Relaxed structures: Fm-3m PrH2(110) on P63/mmc Nb2GaC(0001)

4 cells of PrH2(110) on 10 of Nb2GaC(0001), with [001] along [1-100]; the film is strained by −0.3% and −2.3% in the plane and +0.9% along its normal. The learned potential PET-MAD placed the film on the substrate, for up to three pairs of terminations. DFT then relaxed up to 6 Å on each side of the interface, with the rest of the substrate held and the rest of the film rigid, and the same atoms of each slab alone.

The interface (20 C, 20 Ga, 48 H, 40 Nb and 24 Pr atoms), relaxed in r2SCAN+rVV10:
152
Lattice="0 5.4146 0 -15.6308 0 0 0 0 38.4" pbc="T T F"
Ga -15.627 1.801 7.33
Ga -12.501 1.801 7.33
Ga -9.375 1.801 7.33
Ga -6.249 1.801 7.33
Ga -3.123 1.801 7.33
Ga -14.064 4.508 7.33
Ga -10.938 4.508 7.33
Ga -7.812 4.508 7.33
Ga -4.686 4.508 7.33
Ga -1.56 4.508 7.33
Nb -14.07 0.902 9.431
Nb -10.944 0.902 9.431
Nb -7.817 0.902 9.431
Nb -4.691 0.902 9.431
Nb -1.565 0.902 9.431
Nb -12.507 3.61 9.431
Nb -9.38 3.61 9.431
Nb -6.254 3.61 9.431
Nb -3.128 3.61 9.431
Nb -0.002 3.61 9.431
C -12.508 0 10.656
C -9.382 0 10.656
C -6.256 0 10.656
C -3.129 0 10.656
C -0.003 0 10.656
C -14.071 2.707 10.656
C -10.945 2.707 10.656
C -7.819 2.707 10.656
C -4.692 2.707 10.656
C -1.566 2.707 10.656
Nb -12.507 1.805 11.881
Nb -9.381 1.805 11.881
Nb -6.255 1.805 11.881
Nb -3.129 1.805 11.881
Nb -0.003 1.805 11.881
Nb -14.07 4.512 11.881
Nb -10.944 4.512 11.881
Nb -7.818 4.512 11.881
Nb -4.692 4.512 11.881
Nb -1.566 4.512 11.881
Ga -14.068 0.902 14.043
Ga -10.941 0.902 14.043
Ga -7.815 0.902 14.043
Ga -4.689 0.902 14.043
Ga -1.563 0.902 14.043
Ga -12.505 3.61 14.043
Ga -9.378 3.61 14.043
Ga -6.252 3.61 14.043
Ga -3.126 3.61 14.043
Ga 0 3.61 14.043
Nb -12.508 1.788 16.203
Nb -9.38 1.802 16.212
Nb -6.257 1.814 16.209
Nb -3.135 1.804 16.212
Nb -0.007 1.789 16.203
Nb -14.073 4.518 16.182
Nb -10.936 4.508 16.198
Nb -7.816 4.497 16.218
Nb -4.699 4.498 16.218
Nb -1.579 4.51 16.201
C -12.501 0.003 17.439
C -0.015 0.005 17.439
C -14.073 2.664 17.412
C -10.943 2.692 17.434
C -1.573 2.695 17.435
C -9.379 5.39 17.439
C -6.257 5.38 17.438
C -3.139 5.391 17.44
C -7.821 2.745 17.476
C -4.695 2.746 17.477
Nb -7.792 0.918 18.584
Nb -4.726 0.92 18.585
Nb -15.608 3.581 18.559
Nb -12.539 3.579 18.559
Nb -14.075 0.882 18.71
Nb -10.901 0.897 18.665
Nb -1.618 0.902 18.665
Nb -9.434 3.594 18.689
Nb -6.26 3.616 18.739
Nb -3.085 3.596 18.69
H -10.405 0.872 20.649
H -2.137 0.871 20.644
H -14.086 0.758 20.727
H -9.953 3.65 20.66
H -2.588 3.65 20.665
H -6.271 3.731 20.755
Pr -12.131 4.883 21.248
Pr -0.417 4.877 21.244
Pr -8.212 5.048 21.244
Pr -4.334 5.044 21.246
H -14.093 4.661 22.704
H -6.276 5.253 22.703
Pr -14.098 2.221 22.914
Pr -10.184 2.252 22.852
Pr -6.282 2.276 22.919
Pr -2.38 2.251 22.852
H -12.126 0.956 22.992
H -0.44 0.953 22.989
H -8.247 3.554 22.982
H -4.318 3.552 22.984
H -8.26 1.059 23.074
H -4.306 1.06 23.075
H -12.12 3.433 23.06
H -0.446 3.434 23.061
H -14.104 0.908 24.883
H -10.213 0.94 24.874
H -2.363 0.939 24.875
H -6.289 0.96 24.896
H -14.104 3.527 24.892
H -10.182 3.552 24.875
H -6.289 3.585 24.887
H -2.395 3.552 24.875
Pr -12.121 4.934 24.922
Pr -0.456 4.934 24.922
Pr -8.276 4.973 24.927
Pr -4.302 4.973 24.927
H -12.152 0.854 26.863
H -8.245 0.854 26.863
H -4.337 0.854 26.863
H -0.429 0.854 26.863
Pr -14.103 2.245 26.851
Pr -10.195 2.245 26.851
Pr -6.288 2.245 26.851
Pr -2.38 2.245 26.851
H -12.155 3.636 26.863
H -8.247 3.636 26.863
H -4.34 3.636 26.863
H -0.432 3.636 26.863
H -14.111 0.914 28.888
H -10.203 0.914 28.888
H -6.295 0.914 28.888
H -2.388 0.914 28.888
H -14.108 3.578 28.891
H -10.2 3.578 28.891
H -6.293 3.578 28.891
H -2.385 3.578 28.891
Pr -12.152 4.953 28.915
Pr -8.244 4.953 28.915
Pr -4.337 4.953 28.915
Pr -0.429 4.953 28.915
Pr -14.101 2.248 30.737
Pr -10.193 2.248 30.737
Pr -6.285 2.248 30.737
Pr -2.378 2.248 30.737
H -12.149 0.923 30.981
H -8.241 0.923 30.981
H -4.333 0.923 30.981
H -0.426 0.923 30.981
H -12.152 3.565 30.968
H -8.245 3.565 30.968
H -4.337 3.565 30.968
H -0.429 3.565 30.968

The strained slab of Fm-3m PrH2(110) alone (48 H and 24 Pr atoms), relaxed in r2SCAN+rVV10:
72
Lattice="0 5.4146 0 -15.6308 0 0 0 0 24" pbc="T T F"
H -14.139 0.825 7.056
H -10.231 0.825 7.056
H -6.324 0.825 7.056
H -2.416 0.825 7.056
H -14.139 3.607 7.055
H -10.231 3.607 7.055
H -6.324 3.607 7.056
H -2.416 3.607 7.055
Pr -12.185 4.923 7.266
Pr -8.277 4.923 7.266
Pr -4.37 4.923 7.266
Pr -0.462 4.923 7.266
Pr -14.139 2.216 9.037
Pr -10.231 2.216 9.037
Pr -6.324 2.216 9.037
Pr -2.416 2.216 9.037
H -12.185 0.87 9.054
H -8.277 0.87 9.054
H -4.37 0.87 9.054
H -0.462 0.87 9.054
H -12.185 3.562 9.053
H -8.277 3.562 9.053
H -4.37 3.562 9.054
H -0.462 3.562 9.053
Pr -12.184 4.923 11.049
Pr -8.277 4.923 11.049
Pr -4.369 4.923 11.049
Pr -0.461 4.923 11.049
H -14.138 0.884 11.054
H -10.23 0.884 11.054
H -6.323 0.884 11.054
H -2.415 0.885 11.054
H -14.138 3.547 11.055
H -10.23 3.547 11.055
H -6.323 3.547 11.054
H -2.415 3.547 11.054
H -12.185 0.824 13.019
H -8.277 0.824 13.019
H -4.37 0.824 13.019
H -0.462 0.824 13.019
Pr -14.136 2.215 13.008
Pr -10.228 2.215 13.008
Pr -6.321 2.215 13.008
Pr -2.413 2.215 13.008
H -12.188 3.606 13.019
H -8.28 3.606 13.019
H -4.372 3.606 13.019
H -0.465 3.606 13.019
H -14.143 0.884 15.044
H -10.236 0.884 15.044
H -6.328 0.884 15.044
H -2.42 0.884 15.044
H -14.14 3.547 15.047
H -10.233 3.547 15.047
H -6.325 3.547 15.047
H -2.417 3.547 15.047
Pr -12.185 4.923 15.071
Pr -8.277 4.923 15.071
Pr -4.369 4.923 15.071
Pr -0.462 4.923 15.071
Pr -14.133 2.218 16.893
Pr -10.226 2.218 16.893
Pr -6.318 2.218 16.893
Pr -2.41 2.218 16.893
H -12.181 0.892 17.137
H -8.274 0.892 17.137
H -4.366 0.892 17.137
H -0.458 0.892 17.137
H -12.185 3.535 17.124
H -8.277 3.535 17.124
H -4.369 3.535 17.124
H -0.462 3.535 17.124

The interface (20 C, 20 Ga, 48 H, 40 Nb and 24 Pr atoms), relaxed in r2SCAN+rVV10:
152
Lattice="0 5.4146 0 -15.6308 0 0 0 0 38.4" pbc="T T F"
Nb -15.628 1.804 7.026
Nb -12.502 1.804 7.026
Nb -9.376 1.804 7.026
Nb -6.25 1.804 7.026
Nb -3.123 1.804 7.026
Nb -14.065 4.512 7.026
Nb -10.939 4.512 7.026
Nb -7.813 4.512 7.026
Nb -4.686 4.512 7.026
Nb -1.56 4.512 7.026
C -14.065 2.706 8.189
C -10.939 2.706 8.189
C -7.813 2.706 8.189
C -4.686 2.706 8.189
C -1.56 2.706 8.189
C -15.628 5.413 8.189
C -12.502 5.413 8.189
C -9.376 5.413 8.189
C -6.25 5.413 8.189
C -3.123 5.413 8.189
Nb -14.064 0.903 9.4
Nb -10.938 0.903 9.4
Nb -7.811 0.903 9.4
Nb -4.685 0.903 9.4
Nb -1.559 0.903 9.4
Nb -15.627 3.61 9.4
Nb -12.501 3.61 9.4
Nb -9.375 3.61 9.4
Nb -6.248 3.61 9.4
Nb -3.122 3.61 9.4
Ga -12.505 1.805 11.563
Ga -9.378 1.805 11.563
Ga -6.252 1.805 11.563
Ga -3.126 1.805 11.563
Ga 0 1.805 11.563
Ga -14.068 4.512 11.563
Ga -10.941 4.512 11.563
Ga -7.815 4.512 11.563
Ga -4.689 4.512 11.563
Ga -1.563 4.512 11.563
Nb -14.089 0.909 13.715
Nb -10.946 0.933 13.689
Nb -7.801 0.948 13.687
Nb -4.665 0.892 13.722
Nb -12.508 3.618 13.693
Nb -9.382 3.627 13.694
Nb -6.238 3.613 13.695
Nb -3.114 3.576 13.741
Nb -0.015 3.574 13.729
Nb -1.563 0.872 13.752
C -12.491 0.031 14.899
C -6.253 0.032 14.928
C -9.389 0.077 14.872
C -10.934 2.733 14.926
C -7.812 2.727 14.948
C -4.657 2.674 14.947
C -1.574 2.641 14.994
C -14.084 2.684 14.954
C -15.622 5.387 14.973
C -3.134 5.38 14.992
Nb -14.027 4.508 16.09
Nb -4.736 4.461 16.139
Nb -10.922 4.594 16.122
Nb -7.843 4.598 16.055
Nb -12.512 1.807 16.156
Nb -9.361 1.821 16.216
Nb -6.22 1.845 16.175
Nb -1.558 4.431 16.162
Nb -3.136 1.754 16.272
Nb -0.001 1.772 16.266
Ga -11.108 2.961 18.106
Ga -15.337 3.761 18.213
Ga -6.96 3.828 18.348
Ga -3.222 3.77 18.264
Ga -14.241 0.639 18.401
Ga -7.463 1.255 18.379
Ga -9.374 5.131 18.385
Ga -4.943 0.283 18.521
Ga -1.523 0.322 18.529
Ga -11.714 0.563 18.706
H -14.964 1.397 20.221
H -7.252 1.389 20.158
Pr -13.175 2.865 20.191
H -3.269 1.445 20.31
Pr -5.176 2.668 20.297
Pr -1.367 2.674 20.315
Pr -9.287 2.647 20.368
H -11.169 3.953 20.467
H -15.062 3.1 21.84
H -7.187 2.973 21.901
H -3.282 3.044 21.933
Pr -7.211 5.338 22.017
Pr -3.298 5.407 22.018
Pr -15.043 0.014 22.067
Pr -11.14 0.077 22.121
H -13.133 1.389 22.084
H -11.012 2.464 22.129
H -9.095 1.234 22.211
H -5.276 1.299 22.167
H -1.345 1.331 22.194
H -13.058 4.206 22.168
H -9.211 4.186 22.177
H -5.238 4.21 22.206
H -1.355 4.245 22.247
H -7.216 1.323 24.043
H -3.327 1.344 24.057
H -15.048 1.365 24.067
Pr -9.192 2.729 24.082
Pr -5.278 2.747 24.086
Pr -13.083 2.754 24.083
Pr -1.385 2.767 24.102
H -15.049 4.133 24.11
H -11.127 4.124 24.112
H -7.232 4.135 24.093
H -3.333 4.136 24.12
H -11.138 1.369 24.164
Pr -15.044 0.04 26.032
Pr -11.136 0.04 26.032
Pr -7.229 0.04 26.032
Pr -3.321 0.04 26.032
H -13.096 1.432 26.043
H -9.188 1.432 26.043
H -5.28 1.432 26.043
H -1.373 1.432 26.043
H -13.093 4.064 26.043
H -9.186 4.064 26.043
H -5.278 4.064 26.043
H -1.37 4.064 26.043
H -15.049 1.373 28.071
H -11.141 1.373 28.071
H -7.233 1.373 28.071
H -3.326 1.373 28.071
Pr -13.093 2.748 28.095
Pr -9.185 2.748 28.095
Pr -5.277 2.748 28.095
Pr -1.37 2.748 28.095
H -15.051 4.124 28.068
H -11.144 4.124 28.068
H -7.236 4.124 28.068
H -3.328 4.124 28.068
Pr -15.041 0.044 29.917
Pr -11.134 0.044 29.917
Pr -7.226 0.044 29.917
Pr -3.318 0.044 29.917
H -13.093 1.36 30.148
H -9.185 1.36 30.148
H -5.278 1.36 30.148
H -1.37 1.36 30.148
H -13.09 4.133 30.161
H -9.182 4.133 30.161
H -5.274 4.133 30.161
H -1.367 4.133 30.161
